Relaxed structures: Ag(111) on K-ended KMgF3(001) (cubic perovskite structure)

The metal film is strained to fit the substrate, and the learned potential PET-MAD placed it. DFT then relaxed the substrate's upper half and the film's two nearest planes, with the rest of the film rigid.

The substrate's slab alone (45 F, 15 K and 15 Mg atoms), relaxed in r2SCAN+rVV10:
75
Lattice="3.9621 3.9621 0 -11.8864 7.9243 0 0 0 31.691" pbc="T T F"
F 0 1.981 5.501
F -5.943 3.962 5.5
F -1.981 3.962 5.5
F 1.981 3.962 5.5
F -7.924 5.943 5.501
F -3.962 5.943 5.501
F 0 5.943 5.501
F -9.905 7.924 5.5
F -5.943 7.924 5.5
F -7.924 9.905 5.501
Mg -1.981 1.981 5.614
Mg 1.981 1.981 5.614
Mg -5.943 5.943 5.614
Mg -1.981 5.943 5.614
Mg -5.943 9.905 5.614
K 0 0 7.5
F -1.981 1.981 7.549
F 1.981 1.981 7.549
K -3.962 3.962 7.5
K 0 3.962 7.5
F -5.943 5.943 7.549
F -1.981 5.943 7.549
K -7.924 7.924 7.5
K -3.962 7.924 7.5
F -5.943 9.905 7.549
Mg -1.981 1.981 9.528
F 0 1.981 9.528
Mg 1.981 1.981 9.528
F -5.943 3.962 9.528
F -1.981 3.962 9.528
F 1.981 3.962 9.528
F -7.924 5.943 9.528
Mg -5.943 5.943 9.528
F -3.962 5.943 9.528
Mg -1.981 5.943 9.528
F 0 5.943 9.528
F -9.905 7.924 9.528
F -5.943 7.924 9.528
F -7.924 9.905 9.528
Mg -5.943 9.905 9.528
K 0 0 11.509
F -1.981 1.981 11.509
F 1.981 1.981 11.509
K -3.962 3.962 11.509
K 0 3.962 11.509
F -5.943 5.943 11.509
F -1.981 5.943 11.509
K -7.924 7.924 11.509
K -3.962 7.924 11.509
F -5.943 9.905 11.509
Mg -1.981 1.981 13.509
F 0 1.981 13.48
Mg 1.981 1.981 13.509
F -5.943 3.962 13.48
F -1.981 3.962 13.48
F 1.981 3.962 13.48
F -7.924 5.943 13.48
Mg -5.943 5.943 13.509
F -3.962 5.943 13.48
Mg -1.981 5.943 13.509
F 0 5.943 13.48
F -9.905 7.924 13.48
F -5.943 7.924 13.48
F -7.924 9.905 13.48
Mg -5.943 9.905 13.509
K 0 0 15.407
K -3.962 3.962 15.407
K 0.001 3.962 15.407
K -7.924 7.924 15.407
K -3.962 7.924 15.407
F -1.981 1.981 15.474
F 1.981 1.981 15.474
F -5.943 5.943 15.474
F -1.981 5.943 15.474
F -5.943 9.905 15.474

The strained film alone (48 Ag atoms), relaxed in r2SCAN+rVV10:
48
Lattice="3.9621 3.9621 0 -11.8864 7.9243 0 0 0 31.691" pbc="T T F"
Ag 0.596 1.42 17.591
Ag -2.045 2.08 17.591
Ag 2.577 3.401 17.591
Ag -0.064 4.061 17.591
Ag -2.706 4.722 17.591
Ag -5.347 5.382 17.591
Ag -7.989 6.042 17.591
Ag -0.725 6.703 17.591
Ag -3.366 7.363 17.591
Ag -6.008 8.023 17.591
Ag -8.649 8.684 17.591
Ag -6.668 10.665 17.591
Ag -0.909 0.949 20.052
Ag 1.072 2.93 20.052
Ag -1.57 3.59 20.052
Ag -4.211 4.251 20.052
Ag -6.852 4.911 20.052
Ag 0.411 5.571 20.052
Ag -2.23 6.232 20.052
Ag -4.871 6.892 20.052
Ag -7.513 7.552 20.052
Ag -10.154 8.213 20.052
Ag -5.532 9.534 20.052
Ag -8.173 10.194 20.052
Ag -0.444 2.479 22.48
Ag -3.085 3.139 22.48
Ag 1.537 4.46 22.48
Ag -1.104 5.12 22.48
Ag -3.745 5.78 22.48
Ag -6.387 6.441 22.48
Ag -9.028 7.101 22.48
Ag -1.764 7.761 22.48
Ag -4.406 8.422 22.48
Ag -7.047 9.082 22.48
Ag -9.689 9.742 22.48
Ag -7.707 11.723 22.48
Ag 0.657 1.378 24.833
Ag -1.984 2.038 24.833
Ag 2.638 3.359 24.833
Ag -0.003 4.019 24.833
Ag -2.645 4.68 24.833
Ag -5.286 5.34 24.833
Ag -7.928 6 24.833
Ag -0.664 6.661 24.833
Ag -3.305 7.321 24.833
Ag -5.947 7.982 24.833
Ag -8.588 8.642 24.833
Ag -6.607 10.623 24.833
